Relaxed structures: amorphous SiO2/HfO2 with an oxide layer of 75% Sn and 25% Tl

Each slab has the added oxide between SiO2 below and HfO2 above. Learned potentials melted, quenched and relaxed it. DFT then relaxed only its middle, for up to 12 steps.

A slab (Hf24O109Si24Sn6Tl2), relaxed in r2SCAN:
165
Lattice="10.5 0 0 0 10.5 0 0 0 30" pbc="T T F"
O 3.506 0.895 5.493
O 6.03 0.002 5.62
O 0.724 1.404 5.643
O 8.492 1.073 5.721
O 3.828 8.836 5.932
Si 4.524 10.298 6.156
Si 2.151 1.126 6.376
Si 9.848 1.529 6.5
O 7.426 4.479 6.549
O 1.508 7.546 6.493
Si 7.138 0.727 6.566
O 4.62 3.964 6.605
O 1.972 4.996 6.702
O 9.909 5.659 6.783
O 9.697 3.078 6.907
Si 2.565 8.672 6.976
O 6.497 2.115 7.136
O 1.912 10.171 7.097
Si 6.124 3.7 7.208
Si 0.924 6.165 7.167
O 2.488 2.455 7.272
Si 3.104 3.962 7.272
Si 8.919 4.444 7.255
O 7.571 10.186 7.749
O 4.598 0.019 7.794
O 9.974 0.565 7.813
O 3.237 8.404 8.45
Si 8.942 10.105 8.631
O 3.309 4.565 8.737
O 0.801 6.593 8.736
O 6.092 4.233 8.751
O 8.658 4.427 8.873
O 9.435 8.549 8.866
Si 4.135 9.627 9.079
O 3.031 0.176 9.748
Si 10.371 7.488 9.704
Si 7.335 4.25 9.784
O 8.832 0.186 10.15
Si 3.001 4.144 10.252
O 4.983 9.12 10.333
O 1.373 4.087 10.441
O 3.643 2.665 10.46
O 9.521 6.415 10.51
O 7.64 2.888 10.631
O 0.674 8.312 10.838
O 7.258 5.405 10.938
Si 3.084 1.234 10.966
O 3.631 5.117 11.388
O 1.622 1.496 11.623
Si 8.626 5.874 11.691
Si 4.308 9.419 11.831
O 4.102 0.518 12.007
Sn 9.492 10.392 11.972
Si 8.25 2.936 12.139
Sn 0.835 3.154 12.068
O 2.901 8.681 12.101
O 9.251 4.348 12.22
O 9.634 1.947 12.293
Si 1.327 8.362 12.379
O 8.588 6.948 12.849
O 5.439 8.904 12.822
O 7.878 9.984 12.868
Si 3.616 4.799 12.983
O 0.529 9.708 12.96
O 7.197 2.601 13.219
O 1.927 4.308 13.237
O 4.734 3.774 13.353
O 1.121 7.133 13.378
Si 6.576 9.616 13.752
O 3.664 6.11 13.944
O 5.969 0.377 14.566
Hf 5.698 2.506 14.665
O 6.622 5.846 14.695
Sn 8.348 6.907 14.842
O 6.792 8.371 14.803
Hf 1.419 5.756 15.007
O 3.83 1.976 15.113
Sn 5.094 6.964 15.158
O 9.928 5.754 15.469
O 9.293 8.519 15.617
O 4.273 8.717 15.656
O 7.308 2.85 15.916
O 1.904 4.084 15.912
O 2.576 6.664 16.307
Tl 1.597 9.528 16.349
Tl 10.044 2.557 16.366
O 5.169 3.958 16.381
Sn 5.524 9.945 16.592
Hf 3.325 2.887 16.714
O 7.456 10.212 16.687
Si 6.727 3.911 16.982
Si 8.6 9.136 16.975
O 7.558 5.299 17.086
O 5.113 1.223 17.3
O 1.979 1.566 17.444
O 4.968 6.619 17.42
Si 3.315 6.602 17.746
O 7.912 7.835 17.744
O 0.177 7.321 17.816
O 9.67 10.019 17.854
Sn 9.271 5.974 17.987
O 10.041 4.163 18.262
O 6.739 3.302 18.527
O 2.918 7.939 18.538
O 5.38 9.12 18.46
O 2.991 5.312 18.665
O 3.866 2.836 18.815
Hf 6.267 7.277 19.031
Hf 5.7 1.508 19.212
Hf 2.143 1.357 19.373
O 1.66 9.949 19.476
O 7.479 0.715 19.629
O 7.944 6.058 19.61
Hf 9.351 0.15 19.7
O 0.145 1.718 19.676
Hf 0.728 7.907 19.688
O 5.464 5.532 19.948
O 4.055 0.568 20
O 0.289 5.928 20.077
Hf 3.767 9.084 20.116
Hf 0.183 3.993 20.206
Hf 3.871 4.293 20.189
Hf 7.171 4.351 20.34
O 9.522 8.75 20.344
O 2.074 3.202 20.668
O 5.437 8.08 20.698
O 5.542 3.03 20.77
O 8.882 3.367 20.795
O 2.279 7.919 20.919
O 0.294 4.319 22.442
O 3.779 4.32 22.443
O 7.284 4.319 22.438
O 0.292 9.571 22.446
O 3.788 9.569 22.45
O 7.291 9.57 22.452
O 0.293 1.793 22.645
O 3.791 1.793 22.643
O 7.295 1.794 22.64
O 0.287 7.045 22.638
O 3.786 7.044 22.644
O 7.288 7.043 22.635
Hf 2.041 2.911 22.931
Hf 5.541 2.909 22.924
Hf 9.044 2.908 22.927
Hf 2.037 8.161 22.931
Hf 5.538 8.161 22.934
Hf 9.039 8.161 22.93
Hf 0.293 0.322 24.034
Hf 3.792 0.324 24.034
Hf 7.293 0.326 24.034
Hf 0.287 5.575 24.028
Hf 3.784 5.571 24.028
Hf 7.286 5.574 24.023
O 2.038 4.281 24.404
O 5.534 4.28 24.393
O 9.037 4.283 24.394
O 2.04 9.53 24.406
O 5.541 9.531 24.407
O 9.046 9.531 24.404
O 2.044 1.473 24.461
O 5.545 1.473 24.454
O 9.042 1.474 24.461
O 2.033 6.724 24.457
O 5.539 6.721 24.456
O 9.034 6.723 24.455

A slab (Hf24O109Si24Sn6Tl2), relaxed in r2SCAN:
165
Lattice="10.5 0 0 0 10.5 0 0 0 29" pbc="T T F"
O 4.682 3.587 5.104
O 3.889 1.062 5.188
O 7.399 4.626 5.216
O 5.248 6.187 5.181
O 4.439 8.883 5.278
O 2.062 2.992 5.54
O 0.279 1.008 5.62
Si 5.783 4.693 5.599
Si 3.622 2.554 5.827
O 9.86 3.636 5.792
O 9.553 6.292 5.95
O 8.658 9.953 5.877
Si 5.192 7.603 5.976
Si 4.602 10.347 5.985
Si 0.587 2.57 6.112
Si 8.778 4.847 6.116
O 6.201 0.14 6.153
O 6.732 8.081 6.253
O 0.325 8.695 6.387
Si 10.162 10.208 6.418
Si 7.301 9.563 6.655
Si 10.303 7.266 7.041
O 5.727 4.439 7.191
O 4.367 7.405 7.346
O 3.867 2.398 7.446
O 4.069 10.345 7.53
O 0.714 2.523 7.728
O 8.222 4.952 7.663
O 1.017 6.368 7.657
O 10.142 0.188 7.972
Si 6.739 4.906 8.349
O 9.318 7.638 8.285
O 7.586 9.566 8.258
Si 4.22 1.172 8.472
Si 10.347 1.604 8.739
Si 4.479 6.776 8.819
O 8.923 2.353 8.934
O 3.216 5.754 9.004
O 5.936 6.141 8.979
Si 1.633 6.096 9.106
O 5.703 1.226 9.165
Si 8.417 8.573 9.226
O 6.89 3.903 9.58
O 3.181 1.047 9.698
O 0.811 4.851 9.719
O 4.25 7.906 9.937
O 1.337 7.393 10.052
O 7.356 7.747 10.136
Si 8.156 3.099 10.151
O 0.407 1.496 10.322
O 9.353 9.334 10.291
Si 6.224 1.026 10.715
O 9.109 4.117 10.984
O 7.473 1.971 11.082
O 6.536 9.989 11.059
Si 0.129 4.665 11.172
Si 3.552 0.753 11.255
Si 3.992 8.161 11.514
Si 6.828 8.453 11.505
O 4.955 1.45 11.638
O 3.586 9.703 11.613
Si 1.186 7.373 11.68
Si 0.891 1.938 11.843
O 0.959 3.534 11.928
Si 9.383 9.264 11.924
O 0.311 6.036 12.018
O 2.398 1.4 12.134
O 2.754 7.33 12.179
O 5.465 7.859 12.175
O 0.352 8.63 12.265
O 9.019 0.226 12.418
O 8.131 8.329 12.471
O 0.362 1.531 13.348
Sn 8.937 0.837 14.296
Sn 1.898 1.069 14.622
O 2.662 9.81 14.612
O 3.093 2.639 14.78
O 7.156 0.177 14.86
O 8.797 2.672 14.937
Tl 6.121 5.893 15.032
O 10.199 10.046 15.031
Tl 5.865 2.481 15.261
O 4.644 8.165 15.901
O 0.879 4.424 16.107
O 1.03 7.766 16.109
Hf 6.144 9.49 16.16
O 1.121 1.62 16.333
O 7.862 8.267 16.311
Sn 2.775 8.707 16.273
O 4.776 0.483 16.378
Sn 9.79 8.68 16.394
Hf 2.651 3.618 16.459
Sn 9.573 3.668 16.459
O 4.259 4.912 16.607
O 8.016 4.939 16.558
O 2.598 9.981 17.935
O 2.944 2.208 18.019
O 6.016 2.335 18.046
O 9.748 2.306 17.953
O 2.766 7.332 17.989
O 9.746 7.36 18.043
O 10.05 9.958 17.966
O 6.168 6.771 18.109
O 6.107 9.767 18.155
Hf 0.905 0.995 18.268
O 2.475 4.769 18.34
O 9.853 4.856 18.298
Sn 4.328 6.043 18.339
Hf 8.069 6.125 18.253
Hf 4.659 0.905 18.356
Hf 0.95 6.157 18.597
Hf 2.74 8.805 19.712
Hf 9.627 8.909 19.727
O 1 2.372 19.807
Hf 6.344 3.202 19.808
Hf 2.825 3.375 19.81
Hf 9.663 3.397 19.764
O 7.776 4.835 19.84
O 8.013 7.551 19.811
Hf 6.281 8.602 19.768
O 4.562 4.795 19.949
O 4.43 7.588 19.858
O 0.992 7.673 19.899
O 4.482 2.241 20.103
O 4.39 10.138 20.094
O 0.986 10.224 20.11
O 8.044 2.328 20.159
O 7.979 9.996 20.217
O 0.904 4.967 20.257
O 2.708 3.785 21.828
O 6.207 3.784 21.827
O 9.702 3.786 21.83
O 2.717 9.035 21.824
O 6.219 9.034 21.829
O 9.713 9.037 21.825
O 2.71 1.064 22.018
O 6.211 1.063 22.025
O 9.71 1.067 22.022
O 2.711 6.313 22.022
O 6.213 6.314 22.024
O 9.712 6.314 22.023
Hf 0.96 5.2 22.311
Hf 4.461 5.2 22.309
Hf 7.96 5.199 22.312
Hf 4.46 10.45 22.308
Hf 7.961 10.45 22.311
Hf 0.96 10.451 22.304
Hf 2.708 2.535 23.411
Hf 6.207 2.538 23.413
Hf 9.707 2.536 23.415
Hf 2.714 7.788 23.41
Hf 6.216 7.787 23.414
Hf 9.714 7.787 23.412
O 0.96 1.389 23.835
O 4.455 1.392 23.834
O 7.959 1.389 23.839
O 0.953 3.832 23.785
O 4.456 3.835 23.785
O 7.951 3.832 23.788
O 0.965 6.641 23.838
O 4.463 6.644 23.834
O 7.965 6.64 23.839
O 0.963 9.083 23.777
O 4.465 9.086 23.785
O 7.967 9.083 23.787

A slab (Hf24O109Si24Sn6Tl2), relaxed in r2SCAN:
165
Lattice="10.5 0 0 0 10.5 0 0 0 29" pbc="T T F"
O 6.337 0.711 5.137
O 6.951 3.549 5.067
O 4.456 2.57 5.438
O 8.089 6.135 5.393
O 9.718 8.455 5.45
Si 6.037 2.273 5.579
O 7.079 8.586 5.619
O 1.895 8.942 5.601
O 0.237 0.528 5.744
Si 7.242 4.876 6.039
Si 8.378 7.651 5.985
Si 0.393 9.435 6.043
O 2.039 2.406 6.074
O 3.613 6.975 6.129
O 4.548 9.423 6.109
Si 6.135 9.835 6.058
O 5.799 5.492 6.433
Si 3.227 8.515 6.456
Si 0.662 1.818 6.65
O 9.952 2.892 6.565
Si 3.451 2.865 6.693
O 3.433 4.455 6.975
Si 4.321 5.8 6.999
O 6.229 2.314 7.176
O 8.01 4.345 7.384
O 8.595 7.397 7.572
O 6.647 10.227 7.556
O 0.296 9.447 7.656
Si 8.977 3.139 7.848
O 2.76 8.645 8.03
O 3.767 2.085 8.111
Si 6.831 1.205 8.177
O 0.946 1.65 8.261
O 8.358 1.677 8.279
O 4.397 6.359 8.496
Si 1.286 8.733 8.718
O 0.512 7.299 8.894
Si 9.354 7.388 8.997
O 9.835 3.388 9.216
O 5.153 3.994 9.386
O 5.893 1.446 9.488
Si 4.616 2.459 9.468
Si 0.234 2.076 9.664
Si 4.402 5.38 9.774
O 8.812 6.092 9.808
O 9.096 8.766 9.8
O 2.824 5.036 9.97
O 1.434 9.371 10.184
O 10.001 0.79 10.299
O 3.757 2.419 10.848
O 1.188 2.634 10.82
Si 9.17 10.024 10.818
O 7.675 0.017 11.041
O 5.248 6.05 10.974
O 5.964 8.627 11.26
Sn 1.658 5.747 11.355
Si 8.779 5.76 11.404
O 2.648 7.404 11.471
Si 2.348 8.994 11.497
O 3.591 9.965 11.554
Si 2.473 2.814 11.787
O 8.338 4.257 11.847
O 10.309 6.064 11.929
Si 6.061 7.121 11.855
O 7.639 6.728 12.039
Si 6.522 9.993 12.021
O 5.697 0.844 12.3
O 9.613 9.479 12.277
O 2.298 4.283 12.486
O 1.579 9.263 12.895
O 2.541 1.825 13.065
Sn 4 0.561 13.195
O 8.336 1.529 13.421
O 5.415 7.102 13.363
Sn 7.811 3.43 13.541
O 6.746 9.343 13.546
Si 0.119 9.486 13.508
Si 5.559 8.444 14.243
O 4.168 9.364 14.312
O 0.276 0.352 14.436
O 6.219 3.794 14.61
O 10.334 8.429 14.712
O 9.252 3.521 14.963
O 4.797 1.152 15.071
Hf 9.195 1.53 15.168
Tl 0.564 5.753 15.345
O 5.703 8.333 15.836
O 7.405 1.412 16.07
Sn 5.539 2.685 16.149
Sn 0.826 9.547 16.153
O 1.957 7.859 16.308
O 2.597 0.066 16.431
Hf 4.644 10.054 16.372
O 9.541 0.01 16.741
O 4.027 3.846 16.757
Tl 7.986 7.515 16.952
O 4.537 1.329 17.699
O 6.441 9.921 17.812
O 9.423 5.509 17.892
Hf 8 0.805 17.988
O 9.295 2.514 17.996
O 6.653 2.643 18.021
O 6.696 5.549 18.011
O 1.471 5.783 18.008
O 1.761 2.406 18.198
Sn 2.494 7.604 18.189
O 1.2 9.48 18.214
Hf 2.84 4.267 18.271
O 3.914 9.144 18.305
Hf 2.69 0.604 18.499
Hf 8.127 4.161 18.501
O 3.882 6.242 18.612
O 9.39 0.481 19.511
Hf 0.047 5.858 19.534
Hf 5.387 2.264 19.635
Hf 0.175 2.43 19.594
O 4.269 3.924 19.615
Hf 5.563 5.773 19.564
O 9.487 7.651 19.588
Hf 5.524 9.54 19.59
Hf 10.445 9.322 19.78
O 4.139 0.634 20.013
O 6.791 0.687 20.016
O 1.484 4.136 20.046
O 9.462 4.115 20.037
O 1.574 7.631 20.032
O 6.245 7.681 19.997
O 1.405 0.676 20.131
O 6.771 4.081 20.15
O 0.331 2.386 21.744
O 0.331 5.887 21.745
O 0.332 9.386 21.746
O 5.58 2.387 21.75
O 5.58 5.886 21.751
O 5.581 9.386 21.75
O 2.858 2.381 21.946
O 8.106 2.382 21.946
O 2.858 5.882 21.944
O 8.107 5.883 21.945
O 2.86 9.382 21.942
O 8.109 9.381 21.946
Hf 1.746 0.631 22.229
Hf 6.996 0.631 22.235
Hf 1.746 4.132 22.229
Hf 6.995 4.132 22.234
Hf 1.746 7.632 22.228
Hf 6.995 7.632 22.234
Hf 4.331 2.38 23.335
Hf 9.583 2.381 23.329
Hf 4.33 5.881 23.334
Hf 9.582 5.881 23.331
Hf 4.331 9.38 23.333
Hf 9.583 9.38 23.332
O 0.378 0.635 23.702
O 5.627 0.633 23.707
O 0.378 4.133 23.701
O 5.627 4.133 23.708
O 0.379 7.634 23.703
O 5.626 7.634 23.708
O 3.186 0.631 23.757
O 8.438 0.631 23.758
O 3.186 4.132 23.756
O 8.438 4.132 23.756
O 3.185 7.631 23.756
O 8.438 7.631 23.759

A slab (Hf24O109Si24Sn6Tl2), relaxed in r2SCAN:
165
Lattice="10.5 0 0 0 10.5 0 0 0 29" pbc="T T F"
O 7.549 8.555 5.184
O 10.416 8.448 5.321
O 9.002 6.321 5.366
O 5.518 10.246 5.529
O 6.22 2.295 5.716
Si 8.935 7.883 5.726
O 3.552 1.296 5.826
O 8.865 1.651 5.909
O 2.268 9.375 5.938
O 2.024 6.709 5.978
O 0.997 1.225 6.054
O 0.493 4.634 6.124
Si 5.123 1.172 6.206
O 8.237 4.099 6.175
Si 1.264 8.144 6.225
Si 6.49 9.203 6.263
Si 7.66 2.62 6.428
Si 9.44 5.14 6.394
Si 2.34 0.419 6.46
Si 1.809 5.321 6.845
Si 10.136 1.412 6.879
O 3.163 4.462 7.147
O 5.609 8.139 7.119
O 8.773 8.165 7.334
O 7.305 10.165 7.312
O 9.89 0.076 7.758
O 5.156 1.197 7.844
O 0.75 8.021 7.774
O 10.246 2.674 7.908
O 9.471 5.821 7.872
O 7.465 2.416 8.032
Si 8.641 9.618 8.036
O 2.434 0.303 8.07
O 1.423 5.681 8.398
O 5.323 3.706 8.544
Si 4.047 4.688 8.539
O 4.529 6.225 8.55
Si 0.167 6.698 8.57
Si 5.025 7.752 8.595
Si 6.013 2.256 8.741
O 3.753 8.69 9.011
Si 2.88 9.997 9.434
Si 10.211 2.921 9.529
O 8.352 9.416 9.6
O 6.241 7.811 9.691
O 1.27 2.813 9.942
O 3.361 4.382 9.959
O 9.69 4.367 10.114
O 10.355 6.883 10.117
O 6.083 1.788 10.25
O 9.265 1.881 10.305
O 3.862 0.398 10.367
O 1.608 9.528 10.351
Si 7.238 8.758 10.575
Si 2.194 3.763 10.873
Si 5.267 0.666 11.121
Si 10.339 5.527 11.051
O 6.238 9.856 11.223
O 1.335 5.047 11.448
Tl 6.928 4.143 11.802
O 8.041 8.034 11.773
Si 0.856 9.623 11.821
O 9.959 10.419 11.752
Si 9.402 1.428 11.884
O 2.798 2.931 12.087
O 9.488 5.961 12.352
O 0.291 8.197 12.408
O 5.14 1.232 12.598
O 7.955 1.479 12.573
O 0.031 2.338 12.616
Si 9.294 7.564 12.74
O 1.899 10.365 12.816
Tl 3.458 6.736 12.992
O 5.037 4.892 13.168
Sn 1.812 1.763 13.342
Sn 6.603 0.702 13.87
O 8.899 7.744 14.277
O 5.202 9.893 14.511
O 3.309 2.412 14.617
O 6.289 2.498 14.76
Hf 4.758 3.969 14.78
O 7.961 10.339 14.993
O 0.947 1.425 15.167
O 3.22 5.206 15.317
O 9.175 2.96 15.613
O 6.531 4.847 15.934
Hf 8.609 8.773 15.976
Si 10.412 2.14 16.207
O 3.189 7.948 16.252
Sn 4.808 9.225 16.254
Hf 7.347 2.921 16.388
O 10.474 9.13 16.449
O 2.957 10.437 16.429
Sn 2.835 1.916 16.503
O 6.522 8.095 16.594
O 1.171 3.086 16.927
O 4.437 3.102 16.946
Sn 2.87 6.022 17.011
O 6.843 1.222 17.162
O 8.771 6.976 17.202
O 9.925 1.139 17.345
Sn 1.695 8.937 17.295
Hf 6.919 6.141 17.401
O 4.822 6.418 17.664
O 1.179 6.922 17.712
O 4.867 10.28 18.016
O 9.597 3.726 18.268
O 6.658 3.761 18.281
O 8.289 9.638 18.349
O 2.812 4.701 18.581
O 1.494 10.423 18.666
Hf 6.759 0.285 18.837
O 2.9 2.093 18.792
Hf 1.031 3.537 18.952
Hf 4.612 3.513 18.954
Hf 9.814 6.872 18.996
O 3.106 8.545 19.019
Hf 9.908 0.175 19.085
O 8.006 5.787 19.246
Hf 3.437 0.156 19.377
Hf 4.543 7.259 19.474
O 8.128 1.609 19.592
Hf 8.238 3.666 19.596
O 10.406 8.661 19.719
O 5.272 1.689 19.799
O 0.333 5.298 19.823
O 5.745 8.739 19.84
O 0.344 1.911 19.887
O 5.24 5.283 19.887
O 4.154 0.044 21.445
O 9.404 0.042 21.436
O 4.149 3.547 21.447
O 9.401 3.55 21.437
O 4.15 7.044 21.446
O 9.401 7.043 21.436
O 1.431 0.039 21.635
O 6.678 0.041 21.637
O 1.429 3.538 21.638
O 6.676 3.543 21.642
O 1.429 7.038 21.641
O 6.678 7.041 21.642
Hf 0.319 1.788 21.921
Hf 5.566 1.791 21.93
Hf 0.315 5.289 21.924
Hf 5.564 5.293 21.932
Hf 0.318 8.788 21.921
Hf 5.567 8.792 21.93
Hf 2.901 0.038 23.028
Hf 8.155 0.04 23.022
Hf 2.899 3.537 23.031
Hf 8.153 3.542 23.024
Hf 2.901 7.038 23.031
Hf 8.155 7.04 23.025
O 4.197 1.791 23.402
O 9.448 1.794 23.39
O 4.194 5.293 23.405
O 9.447 5.294 23.398
O 4.196 8.79 23.401
O 9.449 8.79 23.393
O 1.754 1.786 23.452
O 7.009 1.791 23.452
O 1.753 5.286 23.453
O 7.007 5.291 23.455
O 1.754 8.79 23.452
O 7.008 8.793 23.453

A slab (Hf24O109Si24Sn6Tl2), relaxed in r2SCAN:
165
Lattice="10.5 0 0 0 10.5 0 0 0 29" pbc="T T F"
O 5.884 4.93 5.128
O 6.747 2.186 5.214
O 7.482 9.965 5.28
O 4.007 6.961 5.413
O 6.456 7.503 5.426
O 4.28 2.982 5.577
O 2.08 8.963 5.62
O 2.395 1.121 5.696
O 1.597 6.34 5.75
Si 5.82 3.424 5.784
O 1.711 3.65 5.78
Si 5.43 6.338 5.856
Si 7.099 0.85 6.081
Si 2.645 7.499 6.102
O 8.898 7.745 6.139
Si 7.484 8.54 6.092
Si 2.865 2.581 6.217
O 9.919 5.189 6.199
Si 1.023 4.974 6.391
Si 1.762 10.338 6.451
O 0.201 0.15 6.78
O 5.765 0.5 6.98
Si 9.241 6.435 7.029
O 8.332 1.097 7.101
O 6.34 3.605 7.325
O 5.428 6.012 7.471
O 7.07 8.876 7.64
O 7.943 5.783 7.72
O 2.886 7.628 7.707
O 3.097 2.569 7.816
Si 9.657 0.679 7.911
O 2.472 10.2 7.895
O 1.308 4.886 7.993
Si 6.574 5.019 8.107
O 10.321 6.966 8.15
Si 6.027 9.979 8.231
Si 3.154 8.936 8.629
O 10.076 2.051 8.705
O 4.735 9.194 8.759
Si 0.635 5.9 9.072
O 9.396 10.06 9.057
O 6.683 0.368 9.373
Si 3.16 2.47 9.442
O 6.536 4.807 9.686
O 4.254 3.575 9.885
O 10.019 5.237 10.038
O 1.694 2.785 10.06
O 1.742 6.406 10.078
O 2.563 8.779 10.098
O 3.657 1.099 10.212
Si 0.216 2.159 10.22
Si 5.654 3.828 10.641
Si 9.542 10.101 10.699
O 0.279 0.684 10.922
Si 6.799 0.913 10.874
O 6.548 2.513 10.923
Tl 7.531 7.433 11.006
Si 2.478 7.464 11.03
O 9.827 3.076 11.269
O 3.941 6.805 11.294
O 8.26 0.453 11.38
O 9.662 8.693 11.377
Si 10.138 4.674 11.55
O 5.642 0.201 11.737
Si 4.076 0.662 11.752
O 5.39 4.638 11.992
O 1.11 4.639 12.213
O 1.682 7.752 12.404
O 3.34 9.899 12.396
O 9.185 5.567 12.532
Si 4.506 5.895 12.509
O 3.899 1.937 12.755
O 5.505 6.818 13.346
O 3.3 5.336 13.405
Sn 1.794 9.43 13.497
Si 1.773 4.92 13.674
O 7.961 7.864 13.706
Sn 9.791 7.019 13.857
O 1.488 0.837 14.044
Tl 9.749 2.107 14.055
O 10.45 8.923 14.221
O 6.755 0.789 14.402
O 0.877 6.005 14.441
Hf 3.038 1.993 14.497
O 1.819 3.551 14.545
Sn 7.525 9.526 14.643
Sn 5.933 6.805 15.24
O 2.23 9.013 15.409
O 4.625 3.183 15.488
O 5.983 8.741 15.563
O 3.995 0.673 15.866
Hf 5.934 1.683 15.97
O 7.365 5.725 15.993
O 4.288 6.107 16
O 9.65 7.152 15.979
O 8.778 9.849 16.198
Hf 0.299 8.883 16.328
O 7.768 2.388 16.373
Sn 4.145 4.475 17.032
Hf 3.144 9.751 17.168
O 1.162 0.111 17.347
Hf 8.573 6.326 17.493
O 6.425 0.475 17.602
O 2.32 4.212 17.585
O 1.703 8.058 17.59
O 7.134 7.747 17.886
O 5.213 3.007 18.134
Hf 8.003 9.622 18.095
Sn 8.496 2.477 18.156
O 4.372 8.559 18.21
O 7.95 4.418 18.251
O 9.629 8.387 18.298
O 10.384 2.811 18.423
O 10.266 5.828 18.59
O 3.664 0.586 18.692
O 4.922 5.653 18.651
O 9.187 0.615 18.839
Hf 1.134 4.316 19.093
Hf 0.799 0.885 19.194
Hf 5.645 7.579 19.249
Hf 5.438 0.913 19.289
Hf 0.804 7.613 19.265
Hf 6.282 4.359 19.372
O 6.657 9.588 19.744
O 7.07 2.394 19.766
O 1.476 9.544 19.839
O 1.86 2.489 19.861
O 1.96 6.051 19.869
O 7.094 6.136 19.903
O 0.528 7.779 21.45
O 5.779 7.781 21.448
O 0.529 0.793 21.45
O 5.781 0.791 21.452
O 0.525 4.281 21.46
O 5.776 4.28 21.454
O 3.054 0.784 21.641
O 8.304 0.787 21.648
O 3.05 7.777 21.639
O 8.301 7.785 21.645
O 3.05 4.28 21.654
O 8.301 4.284 21.657
Hf 1.934 2.531 21.94
Hf 7.186 2.534 21.942
Hf 1.933 6.028 21.939
Hf 7.186 6.033 21.937
Hf 1.938 9.531 21.927
Hf 7.188 9.535 21.936
Hf 4.52 0.78 23.032
Hf 9.773 0.784 23.035
Hf 4.521 4.278 23.037
Hf 9.77 4.283 23.044
Hf 4.519 7.778 23.027
Hf 9.77 7.784 23.032
O 0.562 2.53 23.414
O 5.81 2.532 23.411
O 0.56 6.035 23.411
O 5.809 6.032 23.404
O 0.561 9.535 23.395
O 5.809 9.532 23.399
O 3.37 2.526 23.466
O 8.622 2.533 23.471
O 3.371 6.033 23.463
O 8.62 6.039 23.465
O 3.371 9.528 23.453
O 8.623 9.534 23.463
